Relaxed structures from a DFT study of self-trapped holes (a peroxide at charge +2) in amorphous In2O3

They can include metastable forms and reference structures, such as a clean host or a free molecule. Learned potentials proposed many of the starting structures, and made any amorphous part.

A periodic cell (72 In and 108 O atoms, charge +2), relaxed in r2SCAN:
180
Lattice="13.5936 0 0 0 13.5936 0 0 0 13.5936" pbc="T T T"
O 3.508 11.592 0.028
O 6.284 3.657 0.082
O 9.938 4.436 0.077
In 10.869 8.875 0.184
O 3.595 2.835 0.335
O 0.113 12.462 0.295
In 11.62 12.965 0.389
In 7.403 10.154 0.464
O 8.318 11.924 0.45
O 4.03 8.655 0.575
O 1.258 6.645 0.712
O 12.947 4.528 0.782
O 9.599 0.45 0.996
O 12.11 1.453 0.958
In 8.031 4.846 1
O 11.961 7.116 1.049
In 5.629 7.3 0.968
O 5.451 0.774 1.229
In 4.643 4.397 1.303
O 13.544 9.643 1.469
In 2.289 9.762 1.474
O 2.487 0.015 1.581
In 11.067 5.328 1.622
In 0.467 0.773 1.685
In 4.377 12.265 1.747
In 1.167 4.683 1.816
O 7.159 8.582 1.794
In 10.246 2.145 1.988
O 8.319 3.033 2.125
O 6.27 5.515 2.119
O 10.331 9.446 2.104
O 6.087 11.091 2.127
In 3.637 1.561 2.233
O 9.247 6.19 2.237
In 0.023 7.596 2.303
In 9.05 12.381 2.305
O 11.17 12.203 2.405
O 1.558 2.625 2.493
O 3.081 5.095 2.489
In 6.749 1.848 2.565
In 8.968 8.09 2.946
In 12.111 10.258 2.896
O 3.155 10.929 2.91
O 11.127 3.768 2.95
O 1.899 8.347 3.118
O 4.979 2.91 3.152
O 4.828 7.594 3.166
O 7.793 0.233 3.414
O 0.474 5.802 3.431
In 5.942 9.341 3.433
O 13.304 0.72 3.536
O 4.622 13.252 3.64
O 2.193 2.297 3.821
In 3.05 6.687 3.829
O 8.295 11.052 3.771
In 6.479 12.274 4.039
In 6.23 6.125 4.082
O 12.753 8.472 4.062
O 10.332 1.345 4.155
In 11.729 13.182 4.248
O 7.322 7.918 4.387
O 12.825 11.309 4.513
O 9.886 8.563 4.828
In 3.451 11.831 4.798
In 11.183 3.143 4.884
In 1.066 8.943 4.986
O 5.413 10.626 4.963
In 3.901 3.319 5.075
O 4.484 5.452 5.081
In 0.653 1.455 5.261
In 8.668 0.623 5.403
O 13.163 3.265 5.372
In 0.546 5.092 5.384
O 7.586 5.402 5.455
In 9.39 10.541 5.502
O 1.876 13.174 5.462
O 10.148 12.5 5.591
O 2.015 7.106 5.74
O 7.129 2.14 5.814
O 2.114 10.497 5.92
In 11.595 8.129 5.963
O 12.71 0.113 6.077
O 4.215 1.515 6.055
O 2.294 4.252 6.059
O 7.016 12.839 6.053
In 8.401 7.327 6.176
In 0.363 11.846 6.164
O 12.87 6.31 6.499
O 10.392 3.851 6.605
In 6.843 4.018 6.732
O 13.313 9.176 6.679
O 7.899 9.55 6.703
O 4.325 12.175 6.872
In 5.926 0.829 7.034
In 6.229 10.975 6.978
In 3.404 5.71 7.075
O 10.268 6.942 7.105
In 2.893 0.281 7.227
O 10.621 9.963 7.227
O 1.336 1.655 7.258
O 9.33 0.776 7.374
O 4.817 4.005 7.502
In 11.249 13.297 7.481
In 0.594 7.559 7.74
In 11.466 5.288 7.771
In 3.163 10.505 7.885
O 7.454 6.787 7.958
O 12.995 11.832 8.025
O 5.078 9.672 8.158
In 9.737 2.703 8.263
O 11.626 1.65 8.451
O 7.753 3.647 8.526
O 4.253 6.863 8.52
O 1.734 6.062 8.622
In 8.946 9.738 8.557
O 7.578 11.465 8.645
O 2.255 12.31 8.626
In 0.041 2.264 8.675
O 1.881 9.054 8.658
In 12.233 9.989 8.677
O 13.11 4.258 8.763
O 6.754 0.863 8.939
O 4.038 0.968 8.873
In 5.963 7.878 8.951
O 12.55 7.93 9.028
In 4.102 3.019 9.206
In 8.506 13.306 9.169
O 10.201 4.593 9.32
O 10.574 12.633 9.362
In 8.256 5.561 9.475
In 2.747 7.572 9.827
In 0.474 12.432 9.839
O 7.503 9.034 9.954
O 10.472 9.603 10.028
O 9.254 1.552 10.093
O 2.239 3.287 10.069
O 13.47 0.801 10.23
In 0.752 4.977 10.268
In 3.641 13.102 10.316
In 7.31 2.418 10.371
In 11.319 1.031 10.519
O 6.547 6.52 10.551
In 6.766 10.926 10.634
In 11.333 7.627 10.659
O 12.836 10.963 10.718
O 4.776 11.446 10.731
O 5.321 3.26 10.935
O 9.478 6.718 10.941
O 8.462 12.088 11.132
O 8.076 4.228 11.242
In 10.638 11.382 11.193
O 12.144 5.729 11.334
O 3.933 8.265 11.319
O 1.956 12.237 11.286
O 1.466 6.698 11.382
O 11.463 2.796 11.623
In 10.265 4.54 11.554
In 7.833 7.83 11.769
O 3.598 0.883 11.989
O 7.062 1.089 12.046
In 6.1 5.048 11.999
In 2.351 2.675 12.144
O 10.719 13.358 12.11
O 0.812 4.103 12.211
O 12.385 8.401 12.341
In 4.077 10.088 12.31
O 6.265 9.736 12.388
In 8.608 13.534 12.732
In 13.495 10.336 12.765
In 5.34 1.823 12.927
In 13.305 6.392 12.906
In 2.819 7.31 12.946
O 8.975 9.056 12.989
O 1.802 9.473 13.004
In 12.88 2.842 13.072
In 2.051 13.13 13.112
O 11.414 10.901 13.168
O 0.982 1.515 13.282
O 4.414 5.886 13.313
O 7.179 6.461 13.288

A periodic cell (72 In and 108 O atoms, charge +2), relaxed in HSE06:
180
Lattice="13.5936 0 0 0 13.5936 0 0 0 13.5936" pbc="T T T"
O 6.277 3.688 0.074
O 9.918 4.457 0.071
In 10.875 8.88 0.185
O 3.603 2.862 0.337
O 0.105 12.477 0.304
In 11.617 12.964 0.391
In 7.405 10.15 0.477
O 8.296 11.926 0.476
O 4.012 8.646 0.585
O 1.245 6.643 0.696
O 12.96 4.505 0.776
O 9.602 0.44 0.999
O 12.107 1.447 0.957
In 8.03 4.854 1.007
O 11.962 7.094 1.044
In 5.634 7.313 0.974
O 5.449 0.807 1.227
In 4.641 4.425 1.294
O 13.529 9.626 1.497
In 2.252 9.72 1.502
O 2.481 0.034 1.576
In 11.067 5.311 1.603
In 0.459 0.772 1.681
In 1.15 4.688 1.838
O 7.173 8.582 1.805
In 4.349 12.237 1.762
In 10.228 2.134 1.986
O 8.301 3.018 2.1
O 6.267 5.521 2.127
O 10.359 9.411 2.11
O 6.063 11.071 2.142
In 3.63 1.583 2.18
O 9.257 6.176 2.246
In 0.003 7.578 2.307
In 9.044 12.392 2.314
O 11.156 12.196 2.406
O 1.549 2.628 2.509
O 3.068 5.112 2.477
In 6.736 1.848 2.563
O 11.095 3.756 2.934
In 8.991 8.071 2.946
In 12.112 10.25 2.91
O 3.083 10.943 2.894
O 1.89 8.306 3.122
O 4.962 2.895 3.15
O 4.859 7.602 3.186
O 7.773 0.238 3.42
O 0.403 5.774 3.429
O 13.312 0.68 3.534
In 5.989 9.332 3.455
O 4.612 13.208 3.637
O 2.182 2.288 3.794
In 3.094 6.686 3.827
O 8.296 11.077 3.781
In 6.467 12.267 4.037
In 6.248 6.118 4.089
O 12.769 8.46 4.07
O 10.331 1.339 4.153
In 11.717 13.176 4.247
O 7.356 7.897 4.386
O 12.763 11.302 4.537
O 9.898 8.588 4.824
In 3.433 11.809 4.792
In 11.212 3.128 4.858
In 1.078 8.882 5.008
O 5.416 10.613 4.957
In 3.89 3.298 5.053
O 4.509 5.419 5.071
In 0.655 1.426 5.246
O 13.185 3.249 5.343
In 8.661 0.614 5.396
In 0.567 5.08 5.377
O 7.552 5.426 5.513
In 9.387 10.543 5.508
O 1.868 13.154 5.479
O 10.134 12.501 5.597
O 2.06 7.072 5.701
O 7.136 2.146 5.814
In 11.609 8.105 5.936
O 2.083 10.477 5.902
O 2.317 4.253 6.044
O 6.986 12.847 6.049
O 12.691 0.106 6.077
O 4.218 1.526 6.086
In 0.344 11.835 6.148
In 8.427 7.334 6.177
O 12.92 6.276 6.533
O 10.446 3.812 6.592
In 6.828 4 6.738
O 13.307 9.125 6.678
O 7.893 9.583 6.703
O 4.289 12.141 6.848
In 5.941 0.846 7.022
O 10.31 6.878 7.005
In 6.21 10.978 6.975
In 3.424 5.698 7.071
In 2.893 0.267 7.234
O 1.323 1.632 7.245
O 10.585 9.946 7.245
O 9.308 0.777 7.361
O 4.836 4.008 7.538
In 11.223 13.298 7.47
In 11.49 5.253 7.755
In 0.564 7.553 7.798
In 3.147 10.496 7.867
O 7.549 6.895 8.004
O 12.987 11.809 8.009
O 5.065 9.669 8.141
In 9.72 2.71 8.239
O 11.583 1.645 8.434
O 7.771 3.681 8.517
O 4.281 6.863 8.506
In 13.57 2.233 8.603
O 1.761 6.069 8.61
O 1.907 9.021 8.641
In 8.91 9.764 8.57
O 2.251 12.291 8.627
In 12.188 9.998 8.669
O 7.549 11.487 8.655
O 13.144 4.231 8.795
O 6.756 0.911 8.924
O 4.014 0.954 8.889
In 5.98 7.893 8.941
O 12.531 7.965 9.056
In 4.176 2.992 9.231
In 8.488 13.321 9.162
O 10.218 4.6 9.3
O 10.553 12.645 9.348
In 8.282 5.582 9.473
In 2.782 7.565 9.816
In 0.466 12.434 9.818
O 7.478 9.07 9.978
O 10.45 9.633 10.034
O 9.254 1.559 10.063
O 2.382 3.356 10.143
O 13.43 0.793 10.166
In 0.862 4.93 10.243
In 3.637 13.108 10.34
In 7.348 2.438 10.386
In 11.301 1.041 10.514
O 6.556 6.531 10.549
In 11.326 7.647 10.682
In 6.755 10.95 10.655
O 12.833 10.983 10.716
O 4.773 11.459 10.745
O 5.391 3.264 10.939
O 9.468 6.759 10.908
O 8.451 12.105 11.133
O 8.109 4.252 11.229
In 10.647 11.405 11.181
O 3.889 8.296 11.34
O 1.93 12.314 11.279
O 12.078 5.759 11.386
O 1.493 6.672 11.368
O 11.442 2.781 11.645
In 10.274 4.541 11.553
In 7.843 7.838 11.766
O 3.624 0.912 11.998
In 6.125 5.066 11.998
O 7.102 1.12 12.069
O 10.714 13.361 12.11
In 2.363 2.68 12.169
O 0.788 4.072 12.173
In 4.088 10.099 12.339
O 12.383 8.414 12.353
O 6.26 9.766 12.412
In 8.606 13.516 12.745
In 13.482 10.342 12.761
In 5.365 1.839 12.924
In 13.307 6.371 12.896
In 2.816 7.31 12.945
O 8.971 9.038 13.017
O 1.788 9.525 13.039
In 12.881 2.83 13.065
In 2.05 13.135 13.122
O 11.413 10.908 13.159
O 0.986 1.518 13.282
O 4.424 5.91 13.32
O 7.175 6.478 13.29
O 3.561 11.657 13.582

A periodic cell (72 In and 108 O atoms, charge +1, net moment 1 μB), relaxed in r2SCAN:
180
Lattice="13.5936 0 0 0 13.5936 0 0 0 13.5936" pbc="T T T"
O 6.288 3.672 0.061
O 9.901 4.413 0.075
O 3.492 11.568 0.105
O 3.619 2.886 0.246
In 10.849 8.896 0.192
O 0.103 12.408 0.245
In 11.641 12.98 0.378
In 7.368 10.17 0.485
O 8.269 11.948 0.461
O 4.034 8.662 0.583
O 12.874 4.612 0.708
O 1.231 6.676 0.699
O 12.098 1.478 0.939
O 9.629 0.435 0.979
In 8.006 4.815 1.014
In 5.631 7.302 0.952
O 11.93 7.158 1.072
O 5.351 0.808 1.284
In 4.652 4.423 1.284
O 13.532 9.661 1.467
In 2.319 9.818 1.478
O 2.476 0.058 1.574
In 11.035 5.346 1.601
In 0.462 0.872 1.661
In 1.142 4.713 1.746
O 7.14 8.585 1.8
In 4.356 12.38 1.804
In 10.204 2.153 1.977
O 1.462 2.709 2.088
O 8.255 2.98 2.129
O 6.271 5.535 2.116
O 10.308 9.47 2.115
O 6.045 11.086 2.134
In 3.448 1.764 2.208
O 9.222 6.192 2.233
In 0.025 7.622 2.294
In 9.077 12.374 2.294
O 3.076 5.145 2.413
O 11.194 12.208 2.403
In 6.666 1.815 2.666
O 11.096 3.776 2.933
In 8.945 8.097 2.945
In 12.107 10.261 2.901
O 3.152 10.977 2.941
O 4.966 2.974 3.144
O 1.896 8.387 3.111
O 4.796 7.583 3.165
O 7.812 0.206 3.408
O 0.533 5.828 3.42
In 5.887 9.325 3.423
O 13.341 0.715 3.527
O 4.708 13.224 3.746
In 3 6.677 3.805
O 8.332 11.026 3.753
In 6.523 12.212 4.044
O 10.359 1.33 4.135
O 2.422 2.126 4.076
In 6.183 6.114 4.089
O 12.745 8.473 4.06
In 11.778 13.179 4.241
O 7.299 7.9 4.385
O 12.883 11.3 4.505
O 9.876 8.549 4.826
In 3.493 11.83 4.839
In 11.22 3.123 4.86
In 1.063 8.974 4.978
O 5.425 10.58 4.997
In 3.862 3.293 5.126
O 4.43 5.451 5.073
In 0.733 1.458 5.229
O 13.193 3.256 5.341
In 8.71 0.593 5.38
In 0.554 5.091 5.37
O 7.531 5.388 5.477
In 9.4 10.534 5.506
O 1.919 13.148 5.514
O 10.193 12.482 5.579
O 1.999 7.135 5.744
O 7.143 2.082 5.769
O 2.146 10.486 5.949
In 11.592 8.114 5.956
O 12.745 0.118 6.072
O 2.272 4.279 6.133
O 7.098 12.771 6.055
O 4.275 1.553 6.205
In 8.389 7.31 6.163
In 0.391 11.852 6.177
O 12.868 6.302 6.486
O 10.415 3.826 6.584
In 6.819 3.943 6.706
O 13.306 9.175 6.672
O 7.909 9.536 6.701
O 4.391 12.194 6.919
In 5.974 0.732 7.018
In 6.248 10.944 6.994
In 3.404 5.74 7.077
O 10.262 6.915 7.08
O 10.622 9.938 7.227
In 2.917 0.285 7.268
O 1.352 1.649 7.261
O 9.35 0.764 7.36
O 4.821 4.05 7.519
In 11.283 13.306 7.476
In 0.598 7.558 7.721
In 11.47 5.273 7.756
In 3.173 10.498 7.906
O 7.484 6.842 7.982
O 13.006 11.827 8.028
In 9.743 2.696 8.249
O 5.084 9.676 8.197
O 11.638 1.658 8.447
O 7.753 3.626 8.499
O 4.235 6.898 8.525
O 1.723 6.079 8.644
In 8.944 9.699 8.559
O 2.268 12.294 8.639
In 0.065 2.27 8.67
O 1.861 9.067 8.668
In 12.24 9.983 8.668
O 7.596 11.442 8.66
O 13.106 4.257 8.768
O 6.766 0.825 8.932
O 4.013 0.964 8.945
In 5.957 7.877 8.978
O 12.545 7.922 9.013
In 4.089 3.017 9.183
In 8.53 13.288 9.162
O 10.193 4.59 9.302
O 10.591 12.629 9.351
In 8.249 5.55 9.457
In 2.722 7.589 9.842
In 0.488 12.415 9.852
O 2.216 3.279 10.047
O 7.507 9.029 9.979
O 10.473 9.599 10.025
O 9.255 1.545 10.083
O 13.475 0.784 10.204
In 0.74 4.986 10.28
In 7.298 2.399 10.359
In 3.647 13.09 10.352
In 11.332 1.039 10.512
O 6.547 6.51 10.547
In 11.328 7.627 10.648
In 6.779 10.921 10.652
O 12.835 10.954 10.717
O 4.796 11.451 10.772
O 5.325 3.258 10.903
O 9.475 6.711 10.938
O 8.476 12.088 11.136
O 8.074 4.217 11.214
In 10.65 11.386 11.184
O 12.137 5.732 11.318
O 3.921 8.286 11.322
O 1.969 12.196 11.302
O 1.446 6.713 11.394
In 10.251 4.539 11.547
O 11.465 2.809 11.609
In 7.837 7.819 11.783
O 3.605 0.854 12.021
In 6.093 5.039 11.984
O 7.058 1.089 12.058
In 2.337 2.642 12.116
O 10.731 13.366 12.098
O 0.829 4.103 12.22
O 12.361 8.411 12.338
In 4.075 10.101 12.338
O 6.258 9.73 12.399
In 8.618 13.536 12.728
In 13.491 10.352 12.788
In 13.269 6.426 12.904
In 5.338 1.812 12.959
In 2.807 7.329 12.955
O 8.951 9.063 13.009
O 1.798 9.472 13.019
In 12.88 2.87 13.066
In 2.043 13.107 13.129
O 0.928 1.446 13.153
O 11.385 10.909 13.166
O 4.419 5.911 13.287
O 7.181 6.45 13.282

A periodic cell (72 In and 108 O atoms), relaxed in r2SCAN:
180
Lattice="13.5936 0 0 0 13.5936 0 0 0 13.5936" pbc="T T T"
O 6.301 3.651 0.037
O 9.865 4.393 0.074
O 3.481 11.556 0.144
O 3.654 2.849 0.209
In 10.834 8.905 0.199
O 0.101 12.404 0.305
O 8.327 11.895 0.446
In 11.617 12.97 0.36
In 7.335 10.166 0.501
O 12.798 4.691 0.649
O 4.036 8.654 0.592
O 1.214 6.692 0.707
O 12.06 1.459 0.917
In 5.626 7.276 0.943
O 9.61 0.42 0.968
In 7.984 4.776 1.024
O 11.906 7.197 1.103
O 5.506 0.663 1.187
In 4.668 4.389 1.263
O 2.507 0.14 1.549
O 13.533 9.671 1.465
In 2.345 9.85 1.485
In 0.418 0.8 1.584
O 1.216 2.735 1.606
In 10.996 5.367 1.58
In 1.085 4.723 1.717
O 7.116 8.567 1.802
In 4.364 12.48 1.812
In 10.172 2.153 1.956
O 8.211 2.939 2.143
O 6.261 5.519 2.117
O 10.298 9.486 2.124
O 6.026 11.069 2.131
In 3.142 1.997 2.224
O 9.19 6.193 2.233
In 0.03 7.64 2.292
In 9.089 12.354 2.29
O 3.054 5.081 2.37
O 11.205 12.209 2.398
In 6.605 1.732 2.635
O 11.074 3.783 2.909
In 8.925 8.106 2.943
In 12.111 10.264 2.901
O 3.159 11.031 2.94
O 4.922 2.924 3.055
O 1.908 8.4 3.108
O 4.764 7.547 3.165
O 7.835 0.174 3.408
O 0.599 5.844 3.442
In 5.839 9.301 3.409
O 13.395 0.687 3.497
O 8.354 10.986 3.742
In 2.956 6.622 3.772
O 4.78 13.222 3.787
In 6.556 12.163 4.037
O 10.382 1.323 4.116
O 2.374 2.287 4.124
In 6.157 6.094 4.093
O 12.752 8.473 4.06
In 11.814 13.187 4.226
O 7.277 7.881 4.383
O 12.916 11.298 4.495
In 11.218 3.127 4.835
O 9.872 8.526 4.822
In 3.529 11.838 4.844
In 1.081 8.971 4.981
O 5.428 10.548 5.003
O 4.396 5.411 5.056
In 0.785 1.473 5.189
In 3.833 3.258 5.166
O 13.18 3.246 5.345
In 8.739 0.572 5.361
In 0.577 5.053 5.385
O 7.492 5.376 5.498
In 9.416 10.523 5.505
O 1.96 13.147 5.514
O 10.228 12.466 5.558
O 7.173 2.043 5.772
O 2.015 7.137 5.751
In 11.6 8.091 5.944
O 2.169 10.484 5.951
O 7.151 12.72 6.049
O 12.776 0.124 6.058
O 2.265 4.28 6.235
In 8.388 7.293 6.152
In 0.422 11.867 6.164
O 4.333 1.576 6.294
O 12.88 6.283 6.477
O 10.413 3.818 6.566
In 6.804 3.893 6.7
O 13.314 9.153 6.666
O 7.922 9.52 6.694
O 4.435 12.202 6.929
In 6.014 0.669 7.009
In 6.267 10.92 6.993
In 3.419 5.755 7.085
O 10.27 6.885 7.058
O 1.369 1.636 7.245
O 10.627 9.908 7.219
In 2.942 0.289 7.274
O 9.376 0.744 7.345
In 11.32 13.316 7.473
O 4.838 4.083 7.551
In 11.484 5.251 7.746
In 0.608 7.539 7.714
In 3.186 10.484 7.903
O 7.523 6.871 8.002
O 13.025 11.809 8.009
In 9.752 2.682 8.232
O 5.097 9.671 8.204
O 11.65 1.672 8.439
O 7.767 3.613 8.485
O 4.228 6.929 8.527
In 8.947 9.668 8.557
In 12.25 9.97 8.646
O 2.287 12.278 8.629
In 0.094 2.268 8.653
O 1.725 6.083 8.679
O 1.857 9.068 8.668
O 7.613 11.419 8.662
O 13.12 4.252 8.768
O 6.791 0.792 8.927
O 4.005 0.951 8.976
In 5.966 7.868 8.99
O 12.549 7.914 9.004
In 4.079 3.005 9.175
In 8.559 13.271 9.157
O 10.207 4.576 9.296
O 10.61 12.609 9.329
In 8.263 5.535 9.451
In 0.508 12.384 9.843
In 2.71 7.598 9.859
O 2.2 3.253 10.044
O 7.513 9.017 9.994
O 10.48 9.588 10.016
O 13.473 0.741 10.132
O 9.28 1.54 10.07
In 7.308 2.385 10.341
In 0.739 4.972 10.303
In 3.65 13.063 10.353
In 11.364 1.062 10.521
O 6.553 6.492 10.544
In 11.33 7.619 10.636
In 6.789 10.91 10.655
O 12.844 10.935 10.714
O 4.805 11.433 10.776
O 5.341 3.25 10.871
O 9.481 6.699 10.938
O 8.489 12.073 11.129
O 8.093 4.201 11.198
In 10.666 11.385 11.163
O 12.145 5.731 11.296
O 3.916 8.286 11.334
O 1.983 12.125 11.301
O 1.434 6.72 11.413
In 10.273 4.511 11.548
O 11.523 2.812 11.639
In 7.843 7.796 11.791
O 3.623 0.809 12.018
O 7.072 1.073 12.022
In 6.099 5.01 11.969
In 2.319 2.587 12.121
O 10.729 13.361 12.076
O 0.864 4.105 12.247
O 12.346 8.407 12.339
In 4.067 10.105 12.348
O 6.248 9.729 12.404
In 8.605 13.513 12.729
In 13.493 10.336 12.796
O 0.862 1.298 12.926
In 13.25 6.442 12.902
In 5.35 1.753 12.969
In 2.803 7.323 12.968
O 8.933 9.041 13.031
O 1.8 9.468 13.03
In 12.946 2.866 13.128
In 2.055 13.085 13.113
O 11.392 10.905 13.152
O 4.416 5.9 13.28
O 7.174 6.426 13.277

A periodic cell (72 In and 108 O atoms, charge +1, net moment 1 μB), relaxed in HSE06:
180
Lattice="13.5936 0 0 0 13.5936 0 0 0 13.5936" pbc="T T T"
O 6.281 3.698 0.065
O 9.889 4.442 0.069
O 3.489 11.594 0.084
In 10.856 8.893 0.191
O 0.083 12.344 0.161
O 3.629 2.909 0.254
In 11.662 12.966 0.379
In 7.382 10.168 0.495
O 8.259 11.951 0.487
O 4.025 8.654 0.59
O 12.89 4.574 0.701
O 1.219 6.659 0.676
O 12.107 1.461 0.94
O 9.628 0.433 0.989
In 8.01 4.83 1.014
In 5.638 7.318 0.959
O 11.933 7.131 1.059
O 5.342 0.818 1.273
In 4.643 4.45 1.282
O 13.521 9.642 1.494
In 2.285 9.785 1.49
O 2.44 0.081 1.566
In 11.048 5.325 1.586
In 0.473 0.988 1.699
In 1.133 4.719 1.77
O 7.165 8.589 1.808
In 4.324 12.348 1.805
In 10.192 2.14 1.982
O 8.251 2.979 2.102
O 6.271 5.544 2.12
O 10.339 9.434 2.12
O 6.028 11.08 2.143
In 3.464 1.759 2.174
O 1.511 2.749 2.185
O 9.242 6.174 2.245
In 0.01 7.604 2.291
In 9.069 12.395 2.307
O 3.071 5.188 2.413
O 11.182 12.204 2.4
In 6.664 1.825 2.612
O 11.081 3.756 2.92
In 8.981 8.073 2.944
In 12.109 10.254 2.91
O 3.078 10.989 2.922
O 4.96 2.958 3.135
O 1.893 8.343 3.107
O 4.849 7.604 3.191
O 7.782 0.229 3.414
O 0.412 5.792 3.401
In 5.961 9.331 3.444
O 13.336 0.702 3.539
O 4.667 13.188 3.726
In 3.075 6.696 3.809
O 8.322 11.071 3.77
In 6.495 12.232 4.042
O 10.35 1.33 4.139
O 2.449 2.052 4.091
In 6.223 6.114 4.091
O 12.764 8.465 4.066
In 11.758 13.179 4.24
O 7.348 7.889 4.385
O 12.8 11.302 4.531
In 11.249 3.111 4.84
O 9.895 8.582 4.824
In 3.459 11.805 4.825
In 1.077 8.903 4.992
O 5.434 10.582 4.982
In 3.886 3.271 5.118
O 4.486 5.422 5.073
In 0.72 1.43 5.244
O 13.215 3.248 5.33
In 0.578 5.088 5.348
In 8.691 0.599 5.379
O 7.532 5.418 5.516
In 9.395 10.54 5.51
O 1.896 13.125 5.533
O 10.165 12.492 5.585
O 2.048 7.091 5.691
O 7.162 2.121 5.801
In 11.611 8.095 5.929
O 2.103 10.461 5.923
O 12.715 0.112 6.076
O 2.304 4.277 6.083
O 7.041 12.808 6.056
O 4.281 1.534 6.209
In 8.422 7.325 6.168
In 0.362 11.832 6.162
O 12.92 6.271 6.519
O 10.467 3.789 6.576
In 6.821 3.972 6.724
O 13.305 9.126 6.671
O 7.902 9.574 6.703
O 4.325 12.129 6.888
In 6.002 0.797 7.029
O 10.307 6.861 6.99
In 6.22 10.957 6.988
In 3.422 5.72 7.065
O 10.587 9.937 7.246
In 2.92 0.26 7.271
O 1.346 1.626 7.265
O 9.32 0.765 7.356
O 4.838 4.028 7.537
In 11.246 13.299 7.467
In 11.497 5.239 7.741
In 0.565 7.553 7.783
In 3.154 10.488 7.881
O 7.558 6.91 8.009
O 12.991 11.808 8.011
In 9.723 2.702 8.231
O 5.072 9.665 8.173
O 11.591 1.646 8.433
O 7.769 3.663 8.503
O 4.271 6.875 8.51
In 13.586 2.231 8.605
O 1.754 6.079 8.615
O 1.896 9.024 8.647
In 8.91 9.742 8.571
O 2.259 12.275 8.642
In 12.191 9.996 8.669
O 7.559 11.471 8.667
O 13.141 4.227 8.8
O 4.001 0.945 8.95
O 6.769 0.878 8.942
In 5.976 7.886 8.957
O 12.524 7.958 9.041
In 4.169 2.986 9.214
In 8.508 13.305 9.165
O 10.21 4.598 9.282
O 10.563 12.637 9.342
In 8.275 5.571 9.461
In 2.769 7.571 9.826
In 0.477 12.416 9.834
O 7.479 9.062 9.991
O 10.444 9.624 10.032
O 9.255 1.552 10.062
O 2.366 3.342 10.122
O 13.432 0.776 10.154
In 0.863 4.931 10.245
In 7.342 2.423 10.392
In 3.637 13.098 10.377
In 11.31 1.039 10.509
O 6.554 6.521 10.543
In 11.317 7.647 10.669
In 6.764 10.943 10.669
O 12.825 10.963 10.7
O 4.791 11.468 10.798
O 5.394 3.263 10.915
O 9.461 6.752 10.904
O 8.459 12.104 11.139
O 8.107 4.245 11.214
In 10.65 11.4 11.181
O 3.888 8.311 11.337
O 1.944 12.272 11.293
O 12.065 5.76 11.367
O 1.483 6.675 11.366
In 10.26 4.545 11.549
O 11.43 2.789 11.626
In 7.841 7.831 11.775
O 3.623 0.883 12.027
In 6.112 5.061 11.99
O 7.098 1.124 12.095
In 2.346 2.642 12.146
O 10.726 13.365 12.105
O 0.799 4.064 12.17
O 12.364 8.416 12.346
O 6.258 9.761 12.422
In 4.088 10.104 12.366
In 8.62 13.521 12.746
In 13.478 10.349 12.773
In 13.27 6.397 12.889
In 2.801 7.334 12.95
In 5.351 1.829 12.952
In 12.87 2.857 13.042
O 8.949 9.04 13.032
O 1.78 9.473 13.043
In 2.002 13.102 13.147
O 0.924 1.455 13.174
O 11.363 10.901 13.152
O 4.428 5.933 13.295
O 7.176 6.472 13.283
